Relaxed structures from a DFT study of the intrinsic stacking fault on (111) in a random fcc Ag0.5Pd0.5 alloy

They can include metastable forms and reference structures, such as a clean host or a free molecule. Learned potentials proposed many of the starting structures, and made any amorphous part.

The alloy (36 Ag and 36 Pd atoms), relaxed in r2SCAN:
72
Lattice="8.4886 -4.9009 0 0 9.8018 0 1.4148 0.8168 13.8858" pbc="T T T"
Pd 7.07 0.826 1.136
Ag 1.428 5.706 1.14
Pd 4.248 5.695 1.139
Pd 7.053 5.725 1.139
Pd 5.642 -1.622 1.162
Ag 8.474 -1.642 1.154
Ag 1.407 0.835 1.165
Pd 4.247 0.817 1.175
Pd 2.837 3.262 1.159
Ag 5.669 3.28 1.155
Ag 8.484 3.279 1.152
Ag 2.845 8.175 1.174
Pd 4.226 4.083 3.446
Ag 5.656 6.526 3.423
Pd 8.492 -3.314 3.466
Pd 4.229 -0.788 3.465
Ag 7.067 -0.82 3.45
Pd 2.828 1.612 3.455
Ag 5.652 1.666 3.454
Ag 8.481 1.652 3.487
Ag 1.417 4.029 3.485
Pd 7.086 4.109 3.474
Ag 2.826 6.54 3.476
Pd 1.416 8.99 3.502
Pd 2.809 -0.028 5.749
Ag 7.127 -2.469 5.764
Ag 5.664 0.01 5.762
Pd 8.499 0.023 5.788
Pd 1.426 2.414 5.763
Ag 4.217 2.451 5.77
Pd 7.075 2.469 5.779
Ag 2.797 4.895 5.809
Ag 5.666 4.891 5.771
Pd 8.496 4.881 5.753
Pd 1.392 7.357 5.806
Ag 4.224 7.362 5.779
Ag 5.658 -1.668 8.091
Ag 8.532 -1.626 8.068
Ag 1.419 0.797 8.065
Ag 4.215 0.825 8.082
Ag 7.097 0.848 8.071
Pd 2.833 3.272 8.105
Pd 5.645 3.299 8.082
Ag 8.486 3.28 8.094
Pd 1.439 5.731 8.118
Pd 4.232 5.707 8.087
Pd 7.058 5.699 8.081
Pd 2.826 8.141 8.083
Ag 8.493 -3.301 10.397
Ag 4.205 -0.817 10.401
Ag 7.108 -0.797 10.409
Pd 8.521 1.65 10.405
Pd 2.788 1.657 10.416
Ag 5.667 1.659 10.385
Pd 1.431 4.104 10.385
Ag 4.225 4.086 10.404
Pd 7.103 4.061 10.402
Pd 2.828 6.545 10.377
Ag 5.658 6.488 10.414
Pd 1.427 8.975 10.425
Ag 5.653 -1.664 12.744
Ag 8.513 -1.661 12.728
Pd 1.413 0.8 12.727
Ag 4.217 0.837 12.725
Pd 2.83 3.278 12.714
Ag 5.663 3.3 12.741
Pd 8.507 3.29 12.685
Ag 1.43 5.734 12.691
Pd 4.239 5.717 12.743
Pd 7.086 5.703 12.726
Pd 2.818 8.168 12.713
Ag 7.085 0.842 12.755

The alloy (36 Ag and 36 Pd atoms), relaxed in r2SCAN:
72
Lattice="8.4883 -4.9007 0 0 9.8015 0 -1.4147 0.8168 13.8857" pbc="T T T"
Ag 7.056 -0.81 1.139
Ag 5.663 1.655 1.148
Pd 1.445 -0.814 1.164
Pd 4.219 -0.842 1.175
Ag 0.004 1.619 1.178
Ag 2.834 1.611 1.175
Pd 1.403 4.098 1.162
Ag 4.231 4.099 1.165
Pd 7.088 4.094 1.21
Pd 2.834 6.533 1.168
Pd 5.633 6.525 1.197
Ag 0.009 6.566 1.159
Ag 7.073 -2.48 3.474
Pd 0.022 -0.007 3.464
Pd 2.832 -0.013 3.491
Ag 5.626 0.005 3.473
Pd 1.423 2.443 3.48
Ag 4.24 2.458 3.527
Pd 7.06 2.496 3.498
Ag -0.001 4.913 3.486
Ag 2.825 4.905 3.486
Pd 5.677 4.898 3.489
Pd 4.244 7.341 3.467
Ag 1.426 7.377 3.49
Pd 2.852 -1.631 5.782
Ag 5.628 -1.642 5.78
Ag 1.452 0.805 5.781
Pd 4.248 0.839 5.806
Ag 7.061 0.851 5.803
Ag 0.029 3.253 5.8
Pd 2.836 3.297 5.805
Pd 5.634 3.289 5.819
Pd 1.42 5.72 5.811
Pd 4.229 5.713 5.756
Ag 7.074 5.678 5.79
Ag 0.014 8.155 5.819
Ag 4.223 -0.772 8.098
Ag 7.079 -0.8 8.116
Pd -0.003 1.583 8.107
Ag 2.822 1.646 8.113
Pd 5.677 1.686 8.098
Ag 1.408 4.073 8.125
Pd 4.261 4.092 8.067
Pd 7.091 4.052 8.12
Pd -0.006 6.535 8.139
Ag 2.814 6.539 8.07
Ag 5.663 6.501 8.085
Pd 1.407 8.972 8.125
Ag 7.114 -2.458 10.407
Pd 0.034 -0.012 10.389
Pd 2.791 -0.008 10.429
Ag 5.653 0.031 10.426
Pd 1.398 2.427 10.429
Ag 4.235 2.442 10.415
Pd 7.098 2.439 10.403
Pd 0.006 4.931 10.433
Ag 2.802 4.89 10.428
Ag 5.689 4.86 10.406
Pd 1.404 7.344 10.4
Ag 4.219 7.356 10.412
Ag 5.652 -1.623 12.744
Pd 1.426 0.823 12.72
Pd 4.208 0.823 12.736
Pd 7.068 0.833 12.714
Pd 5.65 3.234 12.724
Ag 0.031 3.307 12.727
Pd 2.829 3.26 12.719
Pd 1.393 5.733 12.745
Ag 7.098 5.681 12.747
Ag 0.003 8.165 12.707
Ag 2.816 8.173 12.748
Ag 4.255 5.681 12.764

The alloy (36 Ag and 36 Pd atoms), relaxed in r2SCAN:
72
Lattice="8.4883 -4.9007 0 0 9.8015 0 0 -1.6336 13.8858" pbc="T T T"
Ag 4.223 0.803 1.131
Ag 7.074 0.808 1.147
Pd 2.864 3.294 1.135
Pd 7.061 -4.077 1.164
Pd 2.825 -1.639 1.188
Pd 5.619 -1.645 1.163
Ag 1.423 0.798 1.151
Pd 8.479 3.244 1.159
Ag 0.003 3.282 1.17
Ag 5.678 3.28 1.173
Ag 1.434 5.721 1.15
Pd 4.256 5.742 1.169
Ag 8.478 -4.926 3.451
Pd 4.229 -2.458 3.464
Ag 7.044 -2.447 3.466
Pd 2.843 -0.03 3.485
Ag 5.659 -0.004 3.501
Pd 8.48 0.046 3.505
Ag 4.243 2.444 3.489
Ag 1.428 2.467 3.48
Pd 7.08 2.452 3.497
Ag 2.837 4.92 3.483
Pd 5.642 4.895 3.485
Pd 1.419 7.371 3.455
Ag 7.044 -4.09 5.779
Ag 2.864 -1.648 5.787
Pd 5.659 -1.614 5.795
Ag 8.476 -1.599 5.805
Ag 1.444 0.804 5.796
Pd 4.253 0.843 5.804
Pd 7.042 0.842 5.816
Ag 8.486 3.235 5.79
Pd 2.831 3.272 5.812
Pd 5.638 3.264 5.769
Ag 1.427 5.71 5.817
Pd 4.262 5.724 5.784
Ag 5.638 -3.221 8.095
Pd 1.411 -0.863 8.113
Ag 4.238 -0.805 8.112
Pd 7.092 -0.766 8.091
Ag 2.825 1.624 8.121
Pd 5.679 1.64 8.073
Ag 0.008 1.651 8.116
Pd 1.41 4.087 8.145
Ag 4.227 4.091 8.076
Ag 7.078 4.054 8.089
Pd 0.015 6.506 8.117
Pd 2.82 6.523 8.125
Pd 4.206 -2.459 10.428
Ag 7.072 -2.421 10.423
Ag 0.038 -0.003 10.413
Pd 2.816 -0.022 10.428
Ag 5.652 -0.012 10.413
Ag 4.224 2.434 10.425
Ag 7.104 2.411 10.409
Pd 1.429 2.48 10.437
Pd 0.023 4.893 10.399
Pd 2.819 4.894 10.408
Ag 5.635 4.912 10.417
Pd 1.444 7.336 10.388
Pd 2.832 -1.634 12.694
Pd 5.647 -1.633 12.728
Ag 1.457 0.845 12.725
Pd 4.256 0.794 12.724
Pd 7.065 0.774 12.72
Ag 5.649 3.241 12.749
Pd 0.004 3.282 12.697
Pd 2.843 3.265 12.737
Ag 1.403 5.717 12.713
Ag 4.215 5.732 12.744
Ag 0.001 8.145 12.74
Ag 7.071 -4.057 12.761

The alloy (36 Ag and 36 Pd atoms), relaxed in r2SCAN:
72
Lattice="8.4883 -4.9007 0 0 9.8015 0 1.4147 0.8168 13.886" pbc="T T T"
Ag 8.489 -1.637 1.143
Ag 4.237 0.803 1.138
Ag 7.087 0.808 1.128
Pd 2.86 3.285 1.145
Ag 1.432 5.737 1.133
Pd 5.629 -1.66 1.178
Ag 1.418 0.807 1.154
Ag 5.678 3.278 1.15
Pd 8.479 3.277 1.179
Pd 4.246 5.74 1.154
Pd 7.04 5.724 1.182
Pd 2.816 8.189 1.154
Ag 8.472 -3.304 3.471
Pd 4.221 -0.82 3.456
Ag 7.03 -0.803 3.474
Pd 2.824 1.62 3.456
Ag 5.66 1.648 3.495
Pd 8.484 1.66 3.479
Ag 1.422 4.084 3.455
Ag 4.273 4.097 3.467
Pd 7.11 4.085 3.473
Pd 5.658 6.54 3.475
Ag 2.847 6.556 3.462
Pd 1.411 8.953 3.456
Pd 5.639 -1.646 5.773
Ag 8.448 -1.64 5.786
Ag 1.411 0.785 5.782
Ag 4.278 0.798 5.798
Pd 7.103 0.844 5.795
Ag 2.861 3.239 5.789
Pd 5.694 3.298 5.797
Pd 8.468 3.289 5.782
Ag 1.407 5.747 5.803
Pd 4.245 5.723 5.79
Pd 7.024 5.705 5.77
Ag 2.835 8.163 5.817
Ag 8.49 -3.301 8.087
Pd 4.233 -0.826 8.136
Ag 7.046 -0.774 8.093
Pd 2.823 1.586 8.121
Ag 5.657 1.646 8.11
Pd 8.509 1.684 8.099
Ag 1.425 4.1 8.119
Ag 4.243 4.072 8.11
Pd 7.101 4.086 8.077
Pd 2.829 6.534 8.139
Ag 5.638 6.539 8.081
Pd 1.431 8.956 8.117
Ag 7.047 -2.439 10.415
Pd 2.857 -0.012 10.397
Pd 5.623 -0.006 10.431
Ag 8.485 0.028 10.422
Ag 1.452 2.449 10.417
Pd 4.234 2.431 10.423
Ag 7.069 2.44 10.421
Pd 2.845 4.932 10.431
Ag 5.638 4.884 10.425
Ag 8.52 4.863 10.411
Pd 1.439 7.344 10.395
Pd 4.23 7.346 10.412
Ag 5.629 -1.617 12.746
Pd 4.247 0.826 12.694
Pd 7.062 0.816 12.735
Pd 5.672 3.245 12.727
Pd 8.489 3.229 12.726
Ag 2.876 3.297 12.721
Pd 1.418 5.732 12.689
Pd 4.254 5.712 12.738
Ag 7.064 5.694 12.745
Ag 2.812 8.173 12.712
Ag 8.477 -1.611 12.76
Ag 1.412 0.801 12.751

The alloy (36 Ag and 36 Pd atoms), relaxed in r2SCAN:
72
Lattice="8.4883 -4.9007 0 0 9.8015 0 -1.4147 0.8168 13.8866" pbc="T T T"
Ag 1.422 0.81 1.142
Ag 4.237 0.797 1.143
Ag 7.083 0.81 1.126
Ag 0.003 3.266 1.141
Ag 1.43 5.738 1.135
Pd 5.629 -1.665 1.182
Pd 2.819 -1.616 1.151
Pd 2.855 3.283 1.151
Ag 5.673 3.275 1.157
Pd 4.242 5.732 1.153
Pd 7.046 5.722 1.182
Pd -0.013 8.184 1.182
Pd 1.417 8.981 3.431
Pd 4.232 -0.83 3.458
Ag 7.036 -0.821 3.463
Ag 0 1.598 3.46
Pd 2.835 1.628 3.455
Ag 5.651 1.629 3.5
Ag 1.424 4.1 3.463
Ag 4.25 4.085 3.469
Pd 7.089 4.076 3.474
Pd 5.661 6.516 3.451
Pd -0.018 6.57 3.457
Ag 2.836 6.559 3.466
Pd 4.274 -2.455 5.744
Ag 2.838 -0.015 5.746
Ag 7.06 -2.459 5.782
Pd 5.636 0.021 5.793
Ag 1.436 2.455 5.782
Pd 4.252 2.455 5.8
Pd 7.052 2.457 5.795
Ag -0.007 4.947 5.775
Pd 2.871 4.894 5.799
Pd 5.656 4.877 5.752
Ag 1.409 7.352 5.781
Ag -0.014 9.774 5.802
Ag 4.239 -0.803 8.085
Ag 7.079 -0.789 8.102
Pd 0.006 1.6 8.114
Ag 2.837 1.63 8.122
Pd 5.683 1.671 8.077
Ag 1.404 4.084 8.118
Pd 4.263 4.077 8.072
Pd 7.091 4.067 8.102
Ag 2.812 6.534 8.082
Ag 5.664 6.49 8.072
Pd -0.02 6.567 8.132
Pd 1.406 8.984 8.136
Ag 7.111 -2.446 10.41
Pd 0.028 -0.004 10.398
Pd 2.799 -0.015 10.436
Ag 5.657 0.031 10.422
Pd 1.406 2.433 10.426
Ag 4.241 2.439 10.424
Pd 7.089 2.454 10.398
Pd 0.012 4.94 10.428
Ag 2.806 4.882 10.434
Ag 5.688 4.867 10.408
Pd 1.398 7.348 10.414
Ag 4.221 7.358 10.417
Pd 1.422 0.827 12.692
Pd 4.232 0.813 12.737
Pd 7.076 0.834 12.69
Pd 2.841 3.244 12.737
Pd 5.657 3.23 12.726
Ag 0.046 3.301 12.717
Pd 1.419 5.714 12.738
Ag 4.233 5.693 12.75
Ag 7.071 5.704 12.746
Ag -0.02 8.177 12.713
Ag 2.8 8.181 12.748
Ag 5.648 -1.611 12.76

The alloy (36 Ag and 36 Pd atoms), relaxed in r2SCAN:
72
Lattice="8.4883 -4.9007 0 0 9.8015 0 0 -1.6336 13.8858" pbc="T T T"
Ag 1.424 0.807 1.143
Ag 4.239 0.797 1.147
Ag 7.085 0.812 1.129
Ag 0.005 3.264 1.137
Ag 1.429 5.737 1.142
Pd 7.044 -4.081 1.182
Pd 5.628 -1.663 1.178
Pd 2.821 -1.617 1.152
Pd 2.854 3.282 1.152
Ag 5.673 3.277 1.156
Pd 8.478 3.286 1.193
Pd 4.241 5.735 1.15
Pd 5.66 -3.282 3.449
Pd 1.427 -0.821 3.437
Pd 4.239 -0.83 3.464
Ag 7.043 -0.818 3.455
Ag 0.003 1.6 3.456
Pd 2.836 1.625 3.456
Ag 5.653 1.633 3.5
Pd 8.472 1.671 3.468
Ag 1.421 4.096 3.469
Ag 4.244 4.092 3.464
Pd 7.088 4.079 3.48
Ag 2.838 6.561 3.465
Pd 5.641 4.893 5.743
Pd 4.26 -2.45 5.754
Ag 7.044 -2.46 5.765
Ag 0.003 -0.037 5.776
Ag 2.861 -0.011 5.756
Pd 5.657 0.012 5.776
Ag 8.479 0.03 5.781
Ag 1.447 2.442 5.782
Pd 4.253 2.483 5.775
Pd 7.045 2.462 5.796
Pd 2.838 4.912 5.793
Ag 1.427 7.339 5.788
Ag 7.083 -4.123 8.073
Pd 2.809 -1.626 8.107
Ag 5.626 -1.616 8.082
Pd 1.426 0.805 8.104
Ag 4.244 0.833 8.079
Pd 7.086 0.828 8.073
Ag 0.011 3.278 8.116
Ag 2.84 3.288 8.103
Pd 5.687 3.258 8.06
Pd 1.406 5.732 8.128
Ag 4.225 5.737 8.072
Pd 0.014 8.128 8.086
Pd 4.219 -2.444 10.42
Ag 7.07 -2.439 10.434
Ag 0.035 -0.014 10.395
Pd 2.834 -0.021 10.397
Ag 5.666 -0.002 10.43
Pd 1.418 2.447 10.425
Ag 4.212 2.445 10.431
Ag 7.097 2.432 10.391
Pd 0.021 4.916 10.402
Pd 2.796 4.899 10.423
Ag 5.617 4.897 10.393
Pd 1.455 7.346 10.396
Pd 2.842 -1.623 12.694
Pd 5.649 -1.636 12.74
Ag 1.461 0.837 12.714
Pd 4.252 0.793 12.735
Pd 7.074 0.782 12.731
Ag 5.645 3.243 12.746
Ag 8.486 3.249 12.745
Pd 0.004 3.283 12.693
Pd 2.825 3.26 12.74
Ag 1.394 5.728 12.725
Ag 4.216 5.733 12.739
Ag 7.061 -4.069 12.758

The alloy (36 Ag and 36 Pd atoms), relaxed in r2SCAN:
72
Lattice="8.4883 -4.9007 0 0 9.8015 0 1.4147 0.8168 13.8847" pbc="T T T"
Ag 8.491 -1.634 1.135
Ag 1.421 0.802 1.145
Ag 4.241 0.795 1.147
Ag 7.092 0.82 1.129
Ag 1.43 5.736 1.145
Pd 5.636 -1.655 1.176
Pd 2.85 3.277 1.156
Ag 5.674 3.278 1.152
Pd 8.477 3.288 1.19
Pd 4.242 5.735 1.158
Pd 7.041 5.724 1.179
Pd 2.822 8.181 1.164
Pd 5.657 6.524 3.45
Pd 1.425 8.979 3.441
Ag 8.49 -3.3 3.453
Pd 4.241 -0.829 3.467
Ag 7.044 -0.815 3.457
Pd 2.838 1.621 3.455
Ag 5.654 1.635 3.499
Pd 8.473 1.674 3.47
Ag 1.419 4.095 3.47
Ag 4.245 4.091 3.465
Pd 7.086 4.082 3.472
Ag 2.838 6.56 3.476
Pd 5.641 4.896 5.742
Ag 7.043 -2.459 5.762
Ag 2.863 -0.014 5.761
Pd 5.662 0.021 5.783
Ag 8.477 0.034 5.784
Ag 1.445 2.434 5.778
Pd 4.251 2.478 5.777
Pd 7.048 2.471 5.79
Pd 2.836 4.902 5.795
Ag 8.487 4.862 5.772
Ag 1.426 7.338 5.796
Pd 4.264 7.353 5.762
Pd 5.679 3.272 8.042
Ag 5.635 -1.591 8.078
Ag 8.495 -1.619 8.093
Pd 1.41 0.768 8.089
Ag 4.24 0.832 8.087
Pd 7.094 0.865 8.075
Pd 8.494 3.23 8.094
Ag 2.829 3.255 8.101
Pd 1.41 5.72 8.122
Ag 4.228 5.729 8.056
Ag 7.074 5.685 8.074
Pd 2.813 8.158 8.106
Ag 8.524 -3.271 10.392
Pd 4.191 -0.816 10.4
Ag 7.067 -0.78 10.404
Pd 2.812 1.607 10.411
Ag 5.657 1.626 10.401
Pd 8.526 1.62 10.408
Ag 7.1 4.044 10.402
Pd 1.434 4.097 10.408
Ag 4.256 4.078 10.401
Pd 2.82 6.528 10.397
Ag 5.622 6.556 10.419
Pd 1.412 8.955 10.362
Ag 8.481 -1.606 12.739
Ag 1.404 0.787 12.734
Pd 4.257 0.818 12.692
Pd 7.096 0.847 12.73
Pd 8.5 3.239 12.707
Ag 2.859 3.265 12.711
Pd 5.669 3.251 12.739
Pd 1.421 5.725 12.67
Pd 4.235 5.705 12.743
Ag 7.051 5.705 12.74
Ag 2.813 8.168 12.717
Ag 5.633 -1.6 12.752
